Relaxed surfaces of Pd5Te2 (C2/m)

Miller indices refer to the conventional cell with roughly a = 14.1 Å, b = 5.9 Å, c = 6.7 Å, beta = 116.7°. A slab's termination, or an adsorbate's site, needn't be the most stable one. Unless it was free, the lattice is the bulk crystal's, which may come from another functional.

A (20-1) slab (20 Pd and 8 Te atoms), relaxed in r2SCAN:
28
Lattice="5.9445 0 0 2.9723 7.1685 0 0 0 24.8184" pbc="T T F"
Te 5.945 3.569 7.417
Pd 2.972 3.846 7.473
Te 2.972 6.451 8.236
Pd 5.945 6.139 8.255
Pd 1.484 1.533 8.357
Pd 4.461 1.533 8.357
Pd 4.473 4.059 9.725
Pd 7.416 4.059 9.725
Pd 4.425 6.762 10.493
Pd 7.465 6.762 10.493
Te 2.972 1.892 10.558
Pd 5.945 1.982 11.015
Te 5.945 4.677 11.869
Pd 2.972 4.749 12.007
Pd 2.972 0.114 12.812
Te 5.945 0.186 12.95
Pd 5.945 2.881 13.803
Te 2.972 2.971 14.26
Pd 4.492 5.27 14.325
Pd 7.397 5.27 14.325
Pd 1.471 0.805 15.094
Pd 4.473 0.805 15.094
Pd 1.484 3.331 16.461
Pd 4.461 3.331 16.461
Te 5.945 5.58 16.582
Pd 2.972 5.892 16.564
Pd 2.972 1.017 17.345
Te 5.945 1.294 17.401

A (010) slab (40 Pd and 16 Te atoms), relaxed in r2SCAN with the first 22 atoms held:
56
Lattice="6.5625 0 0 0.3365 12.5678 0 0 0 26.1886" pbc="T T F"
Pd 2.219 1.113 11.608
Te 4.867 1.592 11.608
Pd 5.349 4.771 11.608
Te 1.528 4.906 11.608
Te 5.371 7.662 11.608
Pd 1.55 7.797 11.608
Te 2.032 10.975 11.608
Pd 4.68 11.454 11.608
Pd 0 0 13.099
Pd 0.27 2.875 13.085
Pd 3.18 3.409 13.104
Pd 3.45 6.284 13.09
Pd 3.719 9.158 13.104
Pd 6.629 9.693 13.085
Te 1.921 1.378 14.58
Pd 4.663 1.513 14.58
Te 5.145 4.692 14.58
Pd 1.231 5.171 14.58
Pd 5.668 7.397 14.58
Te 1.754 7.876 14.58
Pd 2.236 11.055 14.58
Te 4.978 11.19 14.58
Te 0.43 0.267 7.366
Te 3.388 3.626 7.543
Pd 0.949 2.799 7.697
Te 2.062 7.94 8.406
Pd 5.056 1.794 8.457
Pd 1.924 10.685 8.592
Pd 5.492 4.557 8.796
Pd 1.586 5.178 8.831
Te 4.603 11.322 8.805
Pd 2.528 0.787 8.866
Pd 6.297 7.151 9.188
Pd 3.723 6.379 9.987
Pd 6.529 0.009 10.063
Pd 3.307 3.354 10.2
Pd 3.632 9.179 10.172
Pd 6.453 9.755 10.21
Pd 0.452 2.795 10.332
Pd 3.901 9.079 15.856
Pd 0.183 2.895 16.017
Pd 3.003 3.471 15.979
Pd 6.757 9.638 15.988
Pd 3.416 6.293 16.126
Pd 0.274 0.095 16.202
Pd 2.847 0.867 17.001
Pd 5.978 7.071 17.323
Te 1.154 5.038 17.384
Pd 2.379 10.841 17.393
Pd 5.036 11.462 17.358
Pd 5.037 4.401 17.596
Pd 1.943 8.078 17.731
Te 5.175 1.656 17.783
Pd 4.399 9.083 18.491
Te 0.275 9.91 18.646
Te 3.879 6.551 18.823

A (001) slab (20 Pd and 8 Te atoms), relaxed in r2SCAN with the first 10 atoms held:
28
Lattice="5.9445 0 0 2.9723 7.0127 0 0 0 26.041" pbc="T T F"
Pd 4.449 5.369 11.503
Pd 7.44 5.369 11.503
Pd 5.945 0.714 11.99
Te 2.972 0.734 12.208
Pd 1.482 2.913 13.02
Pd 4.463 2.913 13.02
Te 2.972 5.093 13.833
Pd 5.945 5.112 14.051
Pd 1.496 0.457 14.538
Pd 4.449 0.457 14.538
Te 2.972 3.076 7.126
Pd 1.377 1.745 8.669
Pd 4.57 1.752 8.675
Pd 4.476 4.572 8.697
Pd 7.407 4.565 8.7
Te 2.969 6.594 9.448
Pd 5.944 6.767 9.605
Pd 2.97 2.944 10.628
Te 5.942 3.269 10.666
Te 5.947 2.557 15.375
Pd 2.975 2.882 15.413
Pd 2.973 6.072 16.436
Te 5.948 6.245 16.593
Pd 1.469 1.255 17.344
Pd 4.482 1.261 17.341
Pd 4.567 4.081 17.372
Pd 7.319 4.074 17.366
Te 2.973 2.751 18.915

A (11-1) slab (30 Pd and 12 Te atoms), relaxed in r2SCAN with the first 17 atoms held:
42
Lattice="7.6166 0 0 -2.6147 7.3065 0 0 0 27.2493" pbc="T T F"
Te 6.77 1.475 11.243
Pd 3.997 0.641 11.299
Pd -1.443 6.93 11.545
Pd 3.468 6.873 13.012
Te 5.486 5.022 13.314
Pd 0.642 5.856 13.257
Pd 2.898 4.058 13.376
Te 2.671 1.282 13.543
Pd 5.165 2.275 13.516
Pd 0.295 2.928 13.58
Pd 4.409 0.163 15.445
Te 6.903 1.156 15.418
Pd -0.953 6.817 15.381
Te 1.473 4.724 15.648
Pd 4.061 5.687 15.585
Pd -1.299 3.889 15.704
Pd 3.491 2.872 15.95
Te 5.121 5.381 8.285
Te 3.092 1.321 8.738
Pd 0.141 3.365 8.779
Pd 2.789 3.998 8.77
Pd 0.508 0.68 9.039
Pd 2.899 6.958 9.188
Pd -0.019 6.059 9.256
Pd 5.211 2.666 9.535
Pd 4.383 5.015 10.845
Pd 1.751 2.449 10.994
Te 1.801 5.184 10.955
Pd -0.637 4.141 11.261
Pd 0.765 2.724 17.212
Te 2.701 0.901 17.647
Pd 5.438 1.484 17.684
Te 5.106 4.573 17.919
Pd -2.47 7.221 17.868
Pd -0.085 5.552 18.101
Pd 2.682 5.634 18.078
Pd 3.569 3.021 19.264
Pd -0.891 3.213 19.463
Pd 3.896 0.13 19.805
Pd 1.316 1.621 19.846
Te 6.443 0.711 20.1
Te 1.402 4.431 20.121
